Relaxed structures: amorphous Zn49In35Ga16 oxide

A learned potential made each cell by melting and quenching, and DFT then relaxed it at 0 K.

A cell of the glass, with its volume free (Ga7In15O54Zn21), relaxed in r2SCAN+rVV10:
97
Lattice="10.6687 0 0 0 10.6687 0 0 0 10.6687" pbc="T T T"
O 2.196 4.466 0.173
O 1.243 1.112 0.346
O 8.372 8.841 0.266
O 8.883 1.355 0.413
Ga 2.36 6.302 0.479
Zn 10.425 4.888 0.979
Zn 7.739 7.223 1.044
In 4.977 8.874 1.227
O 9.544 6.597 1.325
O 3.527 10.447 1.285
O 7.55 4.099 1.482
O 5.987 7.08 1.589
O 0.525 8.956 1.597
O 6.223 10.612 1.697
In 10.492 1.328 1.804
Zn 5.757 4.007 2.093
O 1.451 6.097 2.092
O 10.646 3.477 2.261
O 4.095 4.943 2.271
In 2.151 4.089 2.419
Zn 4.451 1.08 2.49
In 2.133 9.772 2.717
O 2.972 2.316 2.84
Zn 8.629 3.288 2.844
In 10.643 7.387 3.011
O 3.889 8.37 3.087
Zn 7.086 0.678 3.221
O 8.858 1.369 3.24
O 5.832 2.316 3.212
In 4.864 6.53 3.349
O 0.796 0.733 3.645
O 6.307 5.034 3.904
O 3.457 0.188 4.16
O 1.237 8.606 4.231
O 8.589 7.313 4.398
Ga 2.305 1.755 4.512
O 8.743 4.124 4.634
Zn 9.804 0.617 4.771
O 1.672 3.687 4.821
Ga 7.749 5.708 4.786
O 6.639 10.292 4.785
In 5.261 3.389 4.903
O 0.298 6.322 4.857
Zn 10.617 4.45 4.985
O 5.637 7.56 5.061
In 4.546 9.368 5.072
Zn 7.391 8.606 5.21
Zn 1.964 7.139 5.476
O 4.175 5.144 5.568
Zn 1.241 9.77 5.808
O 3.641 2.5 5.89
Zn 9.92 7.607 6.019
O 9.958 9.587 6.119
O 1.617 0.96 6.224
O 8.849 1.286 6.305
Ga 2.718 4.298 6.357
O 2.806 8.686 6.411
Zn 6.837 0.639 6.518
O 6.318 2.608 6.53
O 7.276 5.485 6.649
Zn 5.306 6.352 6.579
In 8.301 3.324 6.697
O 10.271 3.956 6.936
O 5.063 10.369 6.931
O 2.097 6.068 7.143
Zn 0.707 2.396 7.166
O 7.447 8.324 7.157
In 3.458 0.919 7.317
Ga 9.354 10.533 7.7
O 9.772 6.748 7.756
Ga 7.957 6.762 7.931
O 2.107 3.587 8.013
O 4.851 7.33 8.144
Zn 6.002 9.119 8.203
O 7.64 0.067 8.404
In 0.512 5.285 8.401
In 2.834 7.936 8.436
O 10.525 1.28 8.463
Zn 5.813 2.837 8.454
O 7.757 3.001 8.755
O 2.593 10.174 8.847
O 10.489 9.475 8.937
O 4.226 1.87 9.07
Ga 0.949 0.153 9.536
Zn 9.51 2.426 9.646
Zn 3.35 3.566 9.642
O 7.299 6.437 9.638
O 5.301 4.364 9.698
O 1.216 6.957 9.732
Zn 5.234 6.338 9.84
O 9.861 4.38 9.877
O 5.503 9.718 9.966
Zn 3.929 0.274 10.162
In 7.603 4.467 10.178
In 10.274 8.176 10.54
O 3.715 7.404 10.587
In 7.426 10.62 10.563

A cell of the glass, with its volume free (Ga7In15O55Zn22), relaxed in r2SCAN+rVV10:
99
Lattice="10.7166 0 0 0 10.7166 0 0 0 10.7166" pbc="T T T"
Zn 5.97 4.091 0.014
O 7.87 1.794 0.158
O 8.234 7.172 0.305
O 6.343 10.166 0.309
In 3.185 1.279 0.448
O 1.584 5.028 0.687
Zn 8.85 5.349 0.747
Zn 9.781 8.301 0.693
Ga 0.151 0.575 0.882
Ga 6.271 1.273 0.99
Zn 3.413 4.461 1.083
O 0.836 7.649 1.062
O 9.168 10.133 1.32
O 7.356 4.193 1.404
O 3.85 8.343 1.538
O 10.391 2.188 1.68
Ga 5.144 9.621 1.7
O 4.819 5.752 1.757
O 2.905 2.785 1.889
O 1.665 10.716 1.908
O 4.649 0.676 1.985
Zn 8.546 2.57 2.142
Ga 0.955 6.022 2.2
O 9.898 5.569 2.354
Zn 1.811 8.848 2.37
O 7.268 1.106 2.679
Zn 1.025 3.09 2.737
O 6.431 9.039 2.832
Ga 7.997 10.079 2.833
Zn 6.417 5.044 2.884
Zn 3.855 6.908 3.03
Zn 4.293 2.281 3.189
O 1.668 4.74 3.423
O 1.969 7.234 3.412
Zn 1.845 0.644 3.764
O 5.475 3.618 3.812
O 8.939 8.905 3.903
Zn 9.246 4.864 4.001
Zn 6.534 7.658 4.071
O 8.614 3.056 4.192
O 7.609 6.023 4.229
O 0.87 2.163 4.5
O 4.879 6.686 4.615
O 3.469 1.323 4.674
Zn 6.814 2.364 4.726
O 1.522 9.707 4.674
Zn 10.322 9.792 4.927
In 1.67 5.924 5.137
O 6.228 0.603 5.426
Zn 4.905 4.687 5.44
In 8.822 7.273 5.542
O 10.356 5.555 5.589
O 9.197 0.395 5.757
In 9.868 2.338 5.805
Ga 4.508 0.475 5.986
O 6.914 8.4 6
In 2.356 2.556 6.092
O 3.006 4.509 6.092
O 10.498 8.286 6.206
Ga 2.038 8.973 6.304
O 6.04 3.277 6.401
O 3.928 9.494 6.428
In 4.957 7.69 6.54
O 2.583 7.197 6.559
In 7.564 10.325 6.718
O 0.717 2.319 7.24
O 8.943 3.629 7.204
Zn 7.086 4.693 7.176
O 5.181 5.792 7.267
O 3.804 1.574 7.361
O 8.216 6.247 7.383
In 10.186 5.274 7.791
O 1.35 9.803 7.849
In 3.262 5.514 8.086
Zn 10.318 8.789 8.061
In 5.502 2.331 8.275
O 6.46 0.432 8.358
O 8.418 9.199 8.44
Zn 0.632 0.885 8.489
O 1.395 4.807 8.607
O 9.417 1.016 8.728
O 6.803 3.848 9.001
O 10.368 7.083 8.99
In 7.727 7.331 9.052
In 8.639 2.848 9.183
O 5.677 7.939 9.159
Zn 5.313 9.884 9.274
O 2.828 7.25 9.496
In 1.997 9.109 9.769
O 9.761 4.404 9.951
O 4.284 4.937 9.998
In 8.281 10.581 10.034
Zn 1.083 6.357 10.051
O 3.623 10.273 10.088
O 1.304 1.687 10.247
Zn 0.85 3.585 10.193
O 0.153 9.887 10.27
O 5.064 2.228 10.519
In 4.565 6.961 10.671

A cell of the glass, with its volume free (Ga7In15O54Zn21), relaxed in r2SCAN+rVV10:
97
Lattice="10.624 0 0 0 10.624 0 0 0 10.624" pbc="T T T"
O 0.993 0.591 0.034
O 6.696 8.313 0.179
Zn 7.808 1.795 0.479
In 0.695 6.924 0.496
O 3.353 9.979 0.527
O 8.708 0.081 0.678
O 5.875 0.981 0.773
Zn 9.351 4.215 0.823
Zn 3.341 4.287 0.794
In 5.179 9.328 1.24
O 2.116 5.654 1.275
In 8.179 7.083 1.261
Ga 1.387 1.917 1.386
Zn 1.532 9.823 1.433
O 7.93 3.233 1.725
Zn 5.178 5.995 1.74
O 9.845 5.867 1.872
In 4.963 2.082 2.223
O 0.285 3.238 2.163
O 4.403 7.64 2.221
O 4.682 4.125 2.285
O 1.22 8.148 2.401
O 2.921 1.821 2.52
O 0.562 0.53 2.633
In 8.256 10.303 2.594
O 6.884 6.241 2.676
In 0.982 5.087 2.928
O 8.713 8.334 2.997
O 6.262 9.644 3.047
Zn 7.682 4.551 3.157
Zn 9.956 2.209 3.539
In 2.983 7.679 3.71
Zn 10.446 7.93 3.847
O 8.429 1.071 4.049
O 3.324 9.746 4.004
In 2.021 0.702 4.122
O 5.669 1.757 4.142
O 2.839 5.52 4.051
Zn 4.477 4.285 4.237
In 6.876 7.857 4.151
Zn 5.113 10.514 4.406
O 8.908 3.64 4.471
O 0.258 6.147 4.544
O 6.452 4.267 4.81
Ga 7.294 2.48 4.879
O 0.19 1.356 5.257
O 5.248 7.143 5.282
Zn 9.365 0.055 5.61
O 7.917 6.558 5.595
O 10.329 8.932 5.572
O 2.799 1.859 5.731
O 7.72 9.386 5.674
In 9.591 5.128 5.82
Ga 6.107 5.645 6.129
O 2.458 7.648 6.081
O 4.338 4.568 6.172
In 2.4 5.559 6.16
O 5 10.088 6.285
Ga 1.152 2.361 6.43
O 0.837 4.185 6.508
Ga 8.782 8.041 6.503
O 7.564 1.769 6.6
Zn 4.27 8.289 6.58
Zn 3.57 0.532 6.936
Zn 6.782 10.523 6.949
O 10.201 6.872 7.265
In 0.904 8.599 7.418
O 8.6 4.486 7.564
Zn 4.297 3.482 7.743
O 6.035 5.9 7.972
O 2.268 10.121 7.968
Ga 7.914 2.863 8.064
O 9.867 9.972 8.124
O 0.955 2.07 8.23
O 7.912 7.917 8.186
O 2.86 4.884 8.279
O 4.001 1.715 8.472
O 4.336 8.049 8.539
O 6.731 10.498 8.837
O 6.187 3.182 8.868
In 9.024 6.169 8.869
Zn 6.147 7.802 8.887
In 1.178 3.964 9.023
Zn 10.276 0.903 9.204
Zn 3.428 6.451 9.257
Zn 2.413 1.145 9.427
O 1.755 7.595 9.407
Zn 5.578 1.246 9.466
O 8.87 2.241 9.501
Ga 6.195 4.921 9.531
Zn 3.021 9.139 9.486
In 8.395 9.461 9.634
O 10.461 5.072 9.997
O 7.712 5.475 10.402
O 9.534 7.798 10.421
O 4.7 5.465 10.484
O 2.268 2.938 10.6

A cell of the glass, with its volume free (Ga7In15O54Zn21), relaxed in r2SCAN+rVV10:
97
Lattice="10.6498 0 0 0 10.6498 0 0 0 10.6498" pbc="T T T"
In 1.317 3.331 0.028
O 4.956 1.001 0.514
O 6.247 7.002 0.478
O 3.182 3.396 0.878
O 8.301 4.762 0.932
O 0.075 6.452 1.077
O 5.582 4.152 1.207
O 10.02 10.152 1.269
O 7.764 1.834 1.436
Zn 3.27 1.479 1.459
O 10.417 2.902 1.487
Zn 4.285 8.362 1.548
In 6.577 0.066 1.613
O 2.313 8.846 1.605
In 9.638 8.152 1.896
Zn 1.796 6.977 2.012
Ga 3.854 4.691 2.059
Zn 10.335 4.818 2.175
O 4.106 6.533 2.282
In 7.264 3.658 2.439
Zn 6.169 6.791 2.391
In 9.731 1.143 2.535
O 1.767 5.098 2.484
O 5.517 9.289 2.712
O 7.95 7.47 2.955
O 2.975 0.765 3.178
O 0.565 7.998 3.347
O 8.032 10.541 3.343
In 1.843 9.672 3.476
O 6.541 5.19 3.636
O 8.471 2.581 3.943
O 3.763 4.059 3.871
O 9.758 5.297 3.995
O 0.321 0.386 4.154
Ga 2.033 4.661 4.263
Zn 7.684 8.832 4.266
Zn 4.903 10.054 4.427
Zn 8.072 6.11 4.454
Ga 7.564 1.132 4.684
Zn 2.076 1.691 4.673
O 5.769 1.143 4.778
O 1.007 3.251 4.78
Zn 0.042 6.918 4.849
Zn 9.778 3.588 4.96
Zn 5.217 4.716 4.954
O 3.294 8.997 4.978
O 9.258 8.154 5.402
O 1.567 5.92 5.566
Zn 10.142 9.932 5.573
O 6.376 9.03 5.675
Zn 2.99 7.262 5.943
O 8.548 0.468 6.162
O 3.169 1.259 6.21
O 4.487 6.053 6.242
O 7.467 6.19 6.302
O 5.702 3.67 6.534
Zn 5.084 1.764 6.594
O 0.953 9.172 6.563
Zn 2.74 10.003 6.616
Zn 5.885 7.35 6.659
O 9.127 3.685 6.835
Ga 7.233 9.951 7.094
Zn 8.814 7.34 7.17
Zn 9.469 1.711 7.444
O 0.644 2.216 7.386
In 0.429 4.373 7.544
In 7.334 4.487 7.583
O 6.14 0.576 7.748
In 4.079 4.527 7.819
O 2.712 7.411 7.92
O 10.452 6.493 7.98
Ga 0.986 7.996 7.997
O 8.424 8.999 8.126
In 2.423 1.742 8.252
O 5.831 8.314 8.375
O 3.128 10.401 8.49
O 4.327 2.518 8.585
O 2.18 4.147 8.613
O 7.722 6.106 9.028
Zn 4.203 7.341 9.168
O 9.159 1.258 9.27
O 4.914 5.556 9.349
In 5.137 10.395 9.342
O 6.926 3.564 9.482
O 0.522 8.98 9.476
O 10.304 4.119 9.612
Ga 7.1 8.003 9.781
In 9.303 9.966 9.891
In 9.598 6.094 10.03
Zn 5.089 2.828 10.345
Ga 6.485 5.258 10.44
O 4.068 8.857 10.372
In 2.149 9.82 10.37
O 7.014 9.864 10.403
O 1.914 1.278 10.47
In 8.716 2.877 10.461
O 8.826 7.976 10.594
